Relaxed crystal structures

AgCu5I6 (P3m1), relaxed in r2SCAN+rVV10:
{"group": "P3m1", "cell": {"a": 4.146, "c": 21.81}, "sites": [["Ag", "1a", 0, 0, 0], ["Cu", "1a", 0, 0, 0.3391], ["Cu", "1b", "1/3", "2/3", 0.276], ["Cu", "1b", "1/3", "2/3", 0.6035], ["Cu", "1b", "1/3", "2/3", 0.9361], ["Cu", "1c", "2/3", "1/3", 0.6666], ["I", "1a", 0, 0, 0.2211], ["I", "1a", 0, 0, 0.8754], ["I", "1b", "1/3", "2/3", 0.0666], ["I", "1b", "1/3", "2/3", 0.3941], ["I", "1b", "1/3", "2/3", 0.7216], ["I", "1c", "2/3", "1/3", 0.5486]]}

Cu3PSe3S (Pmn21), relaxed in r2SCAN+rVV10:
{"group": "Pmn2_1", "cell": {"a": 7.546, "b": 6.556, "c": 6.233}, "sites": [["Cu", "4b", 0.2598, 0.3167, 0], ["Cu", "2a", 0, 0.1352, 0.4931], ["P", "2a", 0, 0.8249, 0.007], ["S", "2a", 0, 0.8211, 0.3445], ["Se", "2a", 0, 0.145, 0.8755], ["Se", "4b", 0.255, 0.3345, 0.3798]]}
